Relaxed structures from a DFT study of these cases:
- Hf on Ga's site with added H near the interface of amorphous Al2O3 on amorphous InGaZnO4
- Hf on Ga's site near the interface of amorphous Al2O3 on amorphous InGaZnO4

They can include metastable forms and reference structures, such as a clean host or a free molecule. Learned potentials proposed many of the starting structures, and made any amorphous part.

A periodic cell (Al52Ga19HHfIn20O158Zn20, charge +2), relaxed in r2SCAN:
271
Lattice="11 0 0 0 11 0 0 0 25.6374" pbc="T T T"
Ga 8.272 3.757 0.281
O 7.589 9.484 0.261
O 0.266 9.91 0.273
Zn 6.941 0.286 0.47
In 2.569 3.931 0.5
Zn 3.592 0.511 0.557
O 5.656 7.254 0.742
Ga 5.684 5.327 1.049
O 8.943 5.334 1.053
In 10.927 6.116 1.111
In 9.412 9.055 1.127
O 5.889 3.258 1.161
In 3.505 7.485 1.177
O 1.349 7.709 1.172
O 3.834 5.371 1.378
O 3.383 9.763 1.467
O 3.114 2.148 1.564
O 9.033 2.632 1.558
Zn 10.938 2.843 1.638
O 0.456 0.94 1.766
Zn 1.514 9.647 1.84
O 5.762 0.339 2.038
O 0.876 4.437 2.17
Ga 5.831 2.087 2.518
O 9.735 7.47 2.583
O 8.927 10.405 2.706
O 6.358 5.602 2.858
Zn 8.446 5.804 2.898
Ga 10.497 0.233 3.154
In 4.61 9.971 3.157
Ga 2.894 1.856 3.337
O 4.161 7.84 3.313
Zn 8.801 2.81 3.456
O 0.581 9.675 3.596
O 7.11 1.953 3.849
O 4.6 2.593 3.845
O 1.229 6.685 3.816
Zn 4.94 4.641 3.874
Ga 1.323 4.807 3.922
Ga 10.893 7.911 3.975
O 3.127 0.171 4.07
O 9.168 4.519 4.2
In 6.069 7.383 4.183
O 1.668 2.789 4.281
O 9.955 1.43 4.403
O 6.218 9.485 4.379
O 3.17 5.062 4.541
In 7.757 10.959 4.493
Zn 2.974 7.048 4.721
O 7.898 6.956 5.016
Zn 1.921 10.062 5.04
Ga 5.765 2.314 5.451
O 6.054 4.171 5.475
Zn 10.998 2.587 5.593
O 0.664 4.561 5.727
O 10.736 7.92 5.816
In 8.074 4.98 5.86
O 5.035 6.762 5.993
O 2.632 8.495 6.021
O 8.915 10.083 5.994
In 2.725 3.652 6.066
O 6.809 0.983 6.156
O 4.164 2.135 6.528
Zn 0.013 6.072 6.658
In 8.651 8.157 6.693
O 1.063 10.48 6.792
Zn 2.709 0.726 7.103
O 1.446 2.311 7.109
In 4.55 8.375 7.105
O 9.739 2.254 7.171
Ga 0.988 8.572 7.232
Zn 5.553 5.273 7.264
O 9.192 6.197 7.332
In 10.083 0.082 7.43
O 4.354 10.421 7.391
O 7.335 4.306 7.711
O 3.797 4.415 7.765
O 1.395 6.843 7.848
O 6.774 8.715 7.815
In 6.486 10.866 7.865
O 10.317 8.87 8.344
Ga 4.355 2.672 8.436
In 8.066 2.505 8.491
O 8.386 0.233 8.709
O 6.034 1.927 8.666
In 0.169 2.979 8.671
Zn 2.347 5.418 8.665
Zn 8.279 5.546 8.979
O 3.265 1.201 9.061
O 6.014 6.107 9.115
O 4.281 8.378 9.264
Ga 3.958 10.362 9.262
O 10.84 0.996 9.425
O 2.117 9.724 9.439
O 9.452 3.912 9.536
O 1.594 3.975 9.831
Zn 1.571 0.502 9.942
In 6.365 8.133 9.898
Ga 10.071 8.065 10.018
O 5.672 10.564 9.989
O 4.479 3.467 10.249
O 3.233 6.121 10.225
O 8.431 7.133 10.197
Ga 4.93 5.328 10.395
Hf 2.601 7.995 10.512
Zn 5.976 1.614 10.613
O 0.638 7.233 10.597
In 9.256 0.295 10.688
O 7.929 1.926 10.71
Ga 2.803 3.148 11.09
O 9.786 9.413 11.336
O 2.093 1.498 11.546
In 9.287 3.23 11.597
In 1.245 5.57 11.849
O 3.313 9.962 11.842
H 3.008 10.899 11.817
O 5.691 5.893 11.934
O 6.106 8.626 11.943
Zn 7.643 6.424 12.037
Zn 5.336 10.389 12.218
O 5.15 1.331 12.294
O 0.107 3.792 12.277
O 2.888 4.373 12.448
O 2.699 7.537 12.43
O 10.098 1.154 12.517
O 8.27 4.714 12.509
Ga 0.918 1.318 12.962
Ga 9.751 8.989 13.173
Zn 4.492 5.069 13.252
O 8.331 7.793 13.337
Ga 2.194 9.126 13.277
O 0.445 8.366 13.579
Ga 5.913 2.122 13.723
O 7.765 2.24 13.793
O 0.435 5.721 13.767
Ga 6.665 8.493 13.753
O 1.567 10.819 13.835
O 5.897 3.946 14.04
Al 0.055 4.05 14.139
Al 7.781 4.114 14.086
O 6.308 10.264 14.078
O 0.889 2.482 14.326
O 9.515 10.075 14.639
In 9.269 1.17 14.814
Al 0.555 7.086 14.796
O 9.432 3.77 14.881
O 3.128 9.156 14.924
O 7.513 5.648 15.047
O 4.13 5.81 15.177
O 5.701 7.672 15.222
O 5.323 1.517 15.396
Al 3.728 7.58 15.517
Al 2.015 10.474 15.583
Al 5.846 5.712 15.727
O 2.039 6.847 15.656
Al 6.195 10.994 15.674
O 3.081 3.462 15.77
O 10.199 7.327 15.844
O 0.696 4.311 16.009
Al 2.454 5.098 16.021
Al 1.415 2.555 16.062
Al 8.588 6.597 16.152
Al 9.82 9.106 16.182
O 7.821 0.375 16.256
O 2.287 1.044 16.254
O 8.142 8.382 16.326
O 0.543 9.717 16.302
Al 4.59 2.828 16.402
O 10.534 1.916 16.509
Al 9.771 3.595 16.703
O 5.711 4.198 16.761
O 5.492 9.805 16.769
Al 6.505 8.297 16.923
O 8.919 5.176 17.21
O 8.036 2.864 17.27
O 6.697 6.464 17.318
O 3.962 7.717 17.341
Al 7.248 4.394 17.626
O 2.77 10.199 17.611
Al 7.872 1.205 17.806
O 2.515 5.277 17.799
O 4.295 2.017 17.92
Al 4.225 9.374 17.907
O 1.554 2.635 18.014
Al 1.022 9.65 18.011
Al 2.65 1.113 18.107
Al 2.709 6.915 18.368
O 10.156 9.173 18.401
O 10.334 3.566 18.49
O 1.367 8.02 18.524
O 6.454 0.567 18.648
Al 10.888 1.829 18.602
Al 1.159 4.353 18.621
O 6.689 8.557 18.707
O 0.896 0.249 18.779
O 9.316 0.865 18.757
O 0.128 5.81 18.845
Al 7.187 6.847 19.146
Al 9.457 5.118 19.176
Al 10.694 7.501 19.215
O 7.442 4.835 19.326
O 8.938 6.92 19.267
Al 5.11 1.581 19.464
Al 9.468 10.331 19.608
O 4.532 9.397 19.671
O 3.337 0.935 19.847
Al 6.366 10.024 19.814
O 3.427 6.792 19.964
O 1.868 4.284 20.323
O 0.451 1.948 20.4
O 5.989 2.872 20.424
O 5.931 6.459 20.354
O 7.995 10.186 20.487
Al 0.965 0.231 20.68
Al 6.142 4.688 20.786
Al 4.823 7.813 20.786
O 2.071 9.797 20.832
O 5.562 0.426 20.882
O 9.758 4.792 20.905
O 0.108 7.543 20.95
Al 3.738 10.547 20.929
O 10.451 10.366 21.028
Al 2.92 5.517 21.069
Al 1.271 3.035 21.453
O 6.178 8.847 21.479
O 4.361 4.638 21.632
Al 6.599 1.737 21.8
Al 0.02 5.859 21.783
Al 1.657 8.215 21.77
O 3.586 8.242 22.051
Al 7.601 9.655 22.128
O 8.279 2.39 22.215
O 1.778 6.309 22.155
O 7.195 4.911 22.285
Al 8.89 4.25 22.37
O 0.975 0.514 22.489
O 2.671 2.506 22.49
O 0.37 3.979 22.613
O 3.838 10.966 22.719
Al 10.604 10.265 22.839
Al 4.122 3.429 22.906
O 6.992 0.143 22.987
O 9.059 9.105 22.979
O 5.617 2.505 23.084
O 9.759 5.995 23.067
Al 2.441 0.89 23.277
O 0.762 8.893 23.276
Al 6.582 5.797 23.698
O 5.022 6.466 23.659
Al 4.111 7.917 23.685
Al 5.336 10.831 23.661
Al 8.722 1.758 23.829
Al 9.253 7.501 23.777
O 9.995 0.544 24.169
O 9.309 3.571 24.198
O 7.56 7.203 24.229
Al 0.102 3.912 24.321
O 5.337 9.154 24.267
O 4.048 3.524 24.678
O 2.793 8.011 24.811
O 2.121 0.516 24.926
Al 5.705 2.695 24.972
Al 1.028 8.408 25.021
O 5.178 0.869 25.092
O 7.491 1.986 25.113
O 6.676 4.644 25.08
O 1.006 5.126 25.202
O 10.255 7.674 25.239
Al 6.525 8.251 25.236
O 0.565 2.559 25.355
Al 0.436 0.727 25.502

A periodic cell (Al52Ga19HHfIn20O158Zn20, charge +2), relaxed in HSE06:
271
Lattice="11 0 0 0 11 0 0 0 25.6374" pbc="T T T"
Ga 8.298 3.779 0.277
O 7.613 9.478 0.274
O 0.26 9.911 0.268
Zn 6.94 0.28 0.454
In 2.606 3.957 0.501
Zn 3.593 0.536 0.551
O 5.678 7.269 0.73
O 8.985 5.354 1.044
Ga 5.702 5.349 1.062
In 10.962 6.123 1.113
O 1.373 7.708 1.149
O 5.893 3.271 1.167
In 3.532 7.512 1.153
In 9.426 9.048 1.155
O 3.852 5.409 1.345
O 3.394 9.766 1.453
O 3.102 2.178 1.567
O 9.041 2.686 1.581
Zn 10.959 2.856 1.624
O 0.443 0.941 1.753
Zn 1.522 9.651 1.82
O 5.75 0.364 2.012
O 0.883 4.458 2.199
Ga 5.859 2.096 2.522
O 9.763 7.478 2.62
O 8.947 10.407 2.734
O 6.384 5.635 2.878
Zn 8.486 5.78 2.889
In 4.636 9.979 3.126
Ga 10.509 0.251 3.162
Ga 2.926 1.887 3.343
O 4.217 7.856 3.299
Zn 8.81 2.804 3.487
O 0.586 9.679 3.57
O 1.26 6.713 3.822
O 7.123 1.921 3.857
O 4.635 2.61 3.853
Zn 5.004 4.653 3.939
Ga 1.357 4.839 3.943
O 3.159 0.184 4.013
Ga 10.921 7.926 4.021
O 9.149 4.524 4.235
In 6.116 7.407 4.209
O 1.706 2.816 4.308
O 6.242 9.497 4.34
O 10.007 1.464 4.412
O 3.212 5.079 4.547
In 7.773 10.943 4.516
Zn 3.015 7.077 4.687
Zn 1.948 10.076 4.974
O 7.907 6.985 5.124
Ga 5.781 2.297 5.471
O 6.099 4.149 5.533
Zn 0.031 2.613 5.653
O 0.734 4.636 5.766
In 8.117 5.017 5.908
O 10.833 7.963 5.879
O 5.07 6.771 6
O 2.673 8.53 6.001
O 8.893 10.069 6.033
In 2.761 3.652 6.054
O 6.845 0.987 6.176
O 4.159 2.106 6.527
O 1.008 10.589 6.63
Zn 0.151 6.17 6.744
In 8.721 8.153 6.775
In 4.58 8.392 7.078
Zn 2.603 0.735 7.16
O 9.788 2.22 7.239
O 1.471 2.391 7.16
Zn 5.574 5.275 7.308
Ga 1.131 8.732 7.294
In 10.078 0.062 7.445
O 9.303 6.184 7.374
O 4.46 10.422 7.361
O 7.396 4.345 7.762
O 3.818 4.373 7.762
O 6.804 8.706 7.881
In 6.535 10.848 7.873
O 1.515 6.987 8.073
Ga 4.345 2.604 8.419
O 10.241 8.869 8.385
In 8.08 2.504 8.5
O 8.401 0.275 8.732
O 6.047 1.921 8.665
Zn 2.377 5.335 8.65
In 0.21 2.836 8.786
O 2.037 9.572 8.842
Zn 8.421 5.502 9.014
O 3.243 1.115 9.072
O 5.907 6.095 9.158
O 4.235 8.385 9.231
Ga 3.966 10.331 9.188
O 10.954 0.834 9.468
O 9.477 3.82 9.591
O 1.56 3.989 9.854
In 6.277 8.089 9.908
O 5.636 10.543 10.027
Hf 2.328 7.965 10.133
Ga 9.941 8.067 10.051
Zn 1.637 0.198 10.198
O 4.46 3.433 10.235
O 3.164 6.117 10.235
O 8.334 7.092 10.223
Ga 4.841 5.316 10.431
Zn 5.962 1.664 10.608
In 9.299 0.311 10.697
O 0.471 7.182 10.664
O 7.92 1.89 10.755
Ga 2.793 3.135 11.071
O 2.441 9.71 11.294
O 9.661 9.406 11.363
O 1.987 1.596 11.524
In 9.228 3.206 11.665
In 1.228 5.517 11.81
O 5.553 5.91 11.991
O 5.909 8.601 11.995
Zn 7.536 6.383 12.063
Zn 5.464 10.443 12.147
O 5.184 1.313 12.312
O 0.001 3.873 12.321
H 3.682 7.275 12.342
O 2.889 4.359 12.415
O 2.73 7.461 12.356
O 10.095 1.164 12.549
O 8.15 4.673 12.518
Ga 0.925 1.362 12.972
Ga 2.097 9.21 13.071
Ga 9.708 8.946 13.186
Zn 4.463 4.93 13.329
O 8.243 7.795 13.313
O 0.447 8.341 13.492
Ga 5.953 2.062 13.762
O 0.64 5.708 13.808
Ga 6.599 8.501 13.774
O 1.549 10.848 13.816
O 7.8 2.232 13.865
O 5.887 3.872 14.071
Al 7.755 4.109 14.132
O 6.349 10.287 14.094
Al 0.056 4.093 14.162
O 0.897 2.536 14.325
O 9.515 10.028 14.657
In 9.284 1.115 14.833
Al 0.612 7.122 14.773
O 3.091 9.129 14.77
O 9.429 3.887 14.894
O 7.453 5.65 15.07
O 4.109 5.829 15.187
O 5.677 7.688 15.248
O 5.329 1.497 15.428
Al 3.699 7.611 15.518
Al 2.016 10.456 15.521
O 2.031 6.882 15.735
O 10.192 7.316 15.748
Al 6.215 10.987 15.705
O 3.077 3.473 15.778
Al 5.808 5.751 15.796
Al 2.433 5.11 16.037
Al 1.409 2.557 16.059
O 0.687 4.312 16.061
Al 8.602 6.576 16.109
O 2.259 1.025 16.234
Al 9.828 9.072 16.201
O 7.838 0.365 16.28
O 0.566 9.672 16.271
Al 4.588 2.833 16.406
O 8.152 8.336 16.352
O 10.507 1.927 16.466
Al 9.773 3.615 16.698
O 5.697 4.204 16.778
O 5.505 9.797 16.781
Al 6.511 8.287 16.948
O 8.907 5.198 17.219
O 8.033 2.882 17.27
O 3.955 7.736 17.338
O 6.645 6.462 17.355
Al 7.242 4.409 17.633
O 2.782 10.194 17.585
Al 7.881 1.224 17.814
O 2.519 5.277 17.812
O 4.284 2.013 17.916
Al 4.234 9.38 17.916
O 1.543 2.622 18.004
Al 1.037 9.647 17.982
Al 2.647 1.101 18.088
Al 2.704 6.923 18.361
O 10.152 9.173 18.359
O 10.332 3.568 18.487
O 1.365 8.029 18.535
O 6.46 0.583 18.649
Al 10.897 1.835 18.614
Al 1.15 4.355 18.606
O 6.692 8.557 18.722
O 0.898 0.237 18.765
O 9.329 0.875 18.751
O 0.121 5.813 18.836
Al 9.454 5.127 19.181
Al 7.19 6.846 19.162
Al 10.697 7.501 19.219
O 7.445 4.843 19.334
O 8.941 6.927 19.285
Al 5.106 1.583 19.46
Al 9.482 10.333 19.589
O 4.539 9.405 19.671
O 3.338 0.923 19.832
Al 6.373 10.032 19.821
O 3.439 6.796 19.951
O 1.865 4.288 20.313
O 0.473 1.941 20.394
O 5.985 2.879 20.423
O 5.94 6.463 20.373
O 8.01 10.196 20.473
Al 0.981 0.221 20.669
Al 6.143 4.692 20.8
Al 4.833 7.82 20.781
O 2.084 9.794 20.833
O 5.565 0.436 20.879
O 9.766 4.793 20.906
O 0.117 7.541 20.947
Al 3.744 10.548 20.926
O 10.465 10.358 21.008
Al 2.925 5.52 21.052
Al 1.282 3.039 21.447
O 6.188 8.868 21.465
O 4.358 4.64 21.634
Al 6.605 1.75 21.797
Al 0.031 5.859 21.778
Al 1.666 8.213 21.766
O 3.6 8.242 22.044
O 1.787 6.311 22.139
Al 7.613 9.669 22.116
O 8.282 2.404 22.214
O 7.201 4.917 22.295
Al 8.896 4.263 22.373
O 0.981 0.508 22.475
O 2.676 2.506 22.489
O 0.385 3.983 22.609
O 3.842 10.972 22.713
Al 10.611 10.265 22.826
Al 4.128 3.428 22.905
O 7.002 0.154 22.972
O 9.067 9.111 22.965
O 5.626 2.512 23.084
O 9.774 6.005 23.061
Al 2.441 0.888 23.27
O 0.762 8.89 23.269
Al 5.346 10.846 23.644
Al 6.597 5.808 23.708
O 5.046 6.487 23.66
Al 4.131 7.933 23.678
Al 8.729 1.771 23.823
Al 9.275 7.512 23.775
O 9.997 0.548 24.146
O 9.317 3.584 24.19
O 7.581 7.213 24.221
Al 0.115 3.905 24.316
O 5.362 9.17 24.255
O 4.064 3.529 24.674
O 2.808 8.031 24.796
O 2.119 0.523 24.918
Al 5.721 2.702 24.974
Al 1.036 8.417 25.015
O 5.186 0.877 25.078
O 7.506 1.997 25.114
O 6.698 4.664 25.098
O 1.025 5.097 25.217
O 10.268 7.68 25.242
Al 6.547 8.259 25.224
O 0.543 2.548 25.344
Al 0.431 0.727 25.493

A periodic cell (Al52Ga19HHfIn20O158Zn20, charge +2), relaxed in HSE06:
271
Lattice="11 0 0 0 11 0 0 0 25.6374" pbc="T T T"
O 7.581 9.476 0.221
O 0.269 9.916 0.223
Ga 8.314 3.772 0.296
In 2.591 3.944 0.501
Zn 6.952 0.26 0.589
Zn 3.546 0.568 0.6
O 5.672 7.226 0.661
Ga 5.686 5.331 1.047
In 9.417 9.084 1.032
O 8.987 5.329 1.101
In 3.546 7.508 1.074
O 1.383 7.726 1.122
O 5.848 3.231 1.161
In 10.962 6.132 1.157
O 3.837 5.393 1.318
O 3.36 9.826 1.501
O 3.074 2.185 1.636
O 9.086 2.663 1.581
Zn 10.992 2.867 1.597
O 0.431 0.947 1.735
Zn 1.485 9.674 1.805
O 0.938 4.431 2.181
O 5.869 0.296 2.288
Ga 5.836 2.115 2.547
O 9.669 7.548 2.501
O 8.854 10.577 2.478
O 6.336 5.586 2.846
Zn 8.415 5.853 2.93
Ga 10.419 0.276 3.1
O 4.185 7.776 3.131
In 4.389 9.941 3.3
Ga 2.851 1.935 3.422
Zn 8.861 2.859 3.471
O 0.47 9.717 3.506
O 1.069 6.668 3.672
O 7.175 2.066 3.817
O 4.599 2.617 3.864
Zn 4.949 4.642 3.88
Ga 1.371 4.836 3.947
Ga 10.795 7.966 3.902
O 2.959 0.245 4.123
In 7.416 10.916 4.09
O 9.312 4.538 4.232
In 5.917 7.329 4.297
O 6.061 9.382 4.339
O 1.708 2.956 4.4
Zn 2.841 7.111 4.363
O 10.155 1.452 4.504
O 3.212 5.159 4.573
O 7.832 6.864 4.904
Zn 1.671 10.091 5.079
O 8.792 10.08 5.437
Ga 5.679 2.38 5.479
O 6.097 4.203 5.485
O 2.757 8.611 5.493
Zn 0.122 2.932 5.643
O 10.611 8.06 5.696
O 6.538 0.85 5.901
O 0.841 4.854 5.873
In 8.21 4.984 5.874
O 5.04 6.856 6.188
In 2.792 3.938 6.312
In 8.617 8.211 6.393
In 9.84 0.484 6.476
O 4.13 2.252 6.601
Zn 0.196 6.488 6.648
O 0.868 10.641 6.811
O 9.778 2.56 7.089
Zn 2.712 0.837 7.163
O 1.511 2.502 7.235
Zn 5.614 5.278 7.221
In 3.794 8.13 7.189
O 9.28 6.327 7.301
O 4.172 10.227 7.403
In 6.336 10.816 7.62
O 7.44 4.316 7.675
O 7.099 8.839 7.678
O 1.615 7.429 7.87
O 3.963 4.467 8.008
O 8.432 0.437 8.082
Ga 0.93 9.197 8.064
In 8.101 2.557 8.53
Ga 4.37 2.667 8.572
O 6.074 1.947 8.701
In 0.166 3.037 8.737
O 10.172 9.11 8.688
Zn 8.343 5.58 8.895
O 3.365 1.135 9.101
O 6.028 6.066 9.077
Ga 3.913 10.212 9.29
O 4.307 8.301 9.389
O 2.022 9.862 9.392
Zn 1.669 6.242 9.478
In 6.435 8.154 9.488
O 10.937 1.226 9.719
O 9.449 4.007 9.659
O 5.795 10.389 9.73
In 9.415 10.894 9.835
O 1.312 4.236 10.042
Zn 1.706 0.612 10.142
Ga 4.758 5.229 10.091
Ga 9.836 8.007 10.147
O 8.2 7.136 10.199
O 4.29 3.464 10.39
Zn 6.12 1.191 10.527
O 8.101 1.46 10.519
O 3.23 6.191 10.527
O 0.032 6.716 10.457
Ga 2.578 3.399 11.173
O 9.67 9.444 11.311
In 10.448 5.028 11.422
Hf 4.122 7.678 11.56
O 2.096 1.695 11.662
O 5.484 5.993 11.793
O 3.367 9.621 11.863
In 9.101 2.311 12.031
Zn 7.471 6.384 11.99
O 5.928 8.556 12.031
O 5.364 1.242 12.253
O 10.808 3.306 12.42
O 8.451 4.723 12.377
Zn 5.04 10.397 12.57
O 2.847 4.365 12.731
H 2.125 4.996 12.9
O 10.191 0.758 12.967
Ga 0.997 1.288 13.071
Ga 9.813 9.069 13.13
O 8.338 7.819 13.206
Zn 4.555 5.048 13.337
O 3.362 7.423 13.343
O 0.562 8.312 13.349
Ga 2.276 9.187 13.338
O 0.409 5.529 13.431
Ga 6.012 2.097 13.691
O 7.899 2.199 13.769
O 6.057 3.917 13.784
Ga 6.741 8.497 13.8
Al 7.883 4.171 14.014
O 1.639 10.815 13.953
O 6.314 10.25 14.131
Al 0.082 3.952 14.188
O 1.054 2.501 14.387
Al 0.613 6.914 14.466
O 9.505 9.867 14.734
O 9.446 3.834 14.914
In 9.406 0.958 14.966
O 7.516 5.644 15.011
O 3.17 9.225 15.053
O 4.219 5.733 15.248
O 5.805 7.653 15.235
Al 3.677 7.513 15.252
O 5.39 1.532 15.365
O 2.011 6.714 15.478
O 10.279 7.196 15.574
Al 2.057 10.451 15.702
Al 6.21 10.986 15.727
O 3.136 3.442 15.84
Al 5.888 5.769 15.836
O 0.727 4.303 15.996
Al 2.495 5.075 16.043
Al 8.717 6.486 16.044
Al 1.486 2.556 16.117
Al 9.944 8.904 16.171
O 7.84 0.365 16.278
O 2.322 1.034 16.333
Al 4.638 2.798 16.44
O 8.278 8.2 16.432
O 0.568 9.662 16.369
O 10.566 1.901 16.509
Al 9.781 3.565 16.725
O 5.805 4.135 16.698
O 5.573 9.76 16.805
Al 6.593 8.243 16.949
O 8.936 5.159 17.21
O 3.928 7.665 17.24
O 8.086 2.835 17.303
O 6.65 6.404 17.388
Al 7.286 4.365 17.64
O 2.789 10.173 17.658
Al 7.911 1.184 17.844
O 2.508 5.268 17.805
Al 4.233 9.29 17.845
O 4.342 1.98 17.946
O 1.577 2.627 18.052
Al 1.052 9.605 18.085
Al 2.68 1.084 18.16
Al 2.762 6.897 18.356
O 10.354 3.54 18.5
O 10.212 9.108 18.481
Al 10.925 1.812 18.648
Al 1.176 4.344 18.647
O 1.402 7.967 18.567
O 6.493 0.546 18.66
O 6.755 8.511 18.724
O 0.925 0.232 18.809
O 9.365 0.825 18.759
O 0.129 5.775 18.873
Al 9.474 5.08 19.226
Al 7.223 6.802 19.172
O 7.479 4.777 19.345
O 8.963 6.863 19.338
Al 10.718 7.457 19.273
Al 5.142 1.531 19.494
O 4.564 9.349 19.628
Al 9.499 10.296 19.63
Al 6.392 9.978 19.81
O 3.372 0.899 19.876
O 3.494 6.744 19.946
O 1.898 4.275 20.337
O 0.484 1.935 20.43
O 5.972 6.41 20.374
O 6.011 2.824 20.459
O 8.018 10.181 20.494
Al 0.991 0.213 20.707
Al 6.166 4.644 20.81
Al 4.867 7.781 20.756
O 2.085 9.775 20.832
O 5.586 0.37 20.887
O 9.796 4.726 20.941
Al 3.772 10.48 20.94
O 0.129 7.496 20.993
O 10.473 10.358 21.048
Al 2.969 5.498 21.073
O 6.215 8.815 21.45
Al 1.313 3.027 21.469
O 4.39 4.589 21.645
Al 6.619 1.687 21.826
Al 0.072 5.807 21.815
Al 1.677 8.194 21.772
O 3.626 8.26 22.005
Al 7.611 9.642 22.129
O 8.282 2.369 22.244
O 1.838 6.305 22.154
O 7.205 4.875 22.311
Al 8.892 4.228 22.393
O 0.996 0.488 22.507
O 2.7 2.473 22.489
O 0.456 4.001 22.633
O 3.868 10.951 22.739
Al 10.617 10.25 22.85
Al 4.149 3.381 22.918
O 7.004 0.124 22.997
O 9.073 9.091 22.975
O 5.62 2.421 23.122
O 9.788 5.96 23.075
Al 2.465 0.866 23.278
O 0.777 8.878 23.264
O 5.045 6.468 23.608
Al 4.147 7.926 23.638
Al 6.593 5.781 23.711
Al 5.356 10.846 23.705
Al 9.283 7.479 23.756
Al 8.724 1.749 23.857
O 10.002 0.541 24.163
O 9.33 3.565 24.2
O 7.588 7.185 24.2
O 5.364 9.148 24.234
Al 0.119 3.932 24.326
O 4.065 3.485 24.684
O 2.823 8.037 24.759
O 2.133 0.534 24.928
Al 5.723 2.659 25.008
Al 1.042 8.401 25
O 6.701 4.64 25.108
O 5.209 0.827 25.193
O 7.513 1.979 25.157
O 1.01 5.125 25.234
O 10.278 7.666 25.214
Al 6.547 8.236 25.192
O 0.58 2.562 25.326
Al 0.437 0.738 25.478
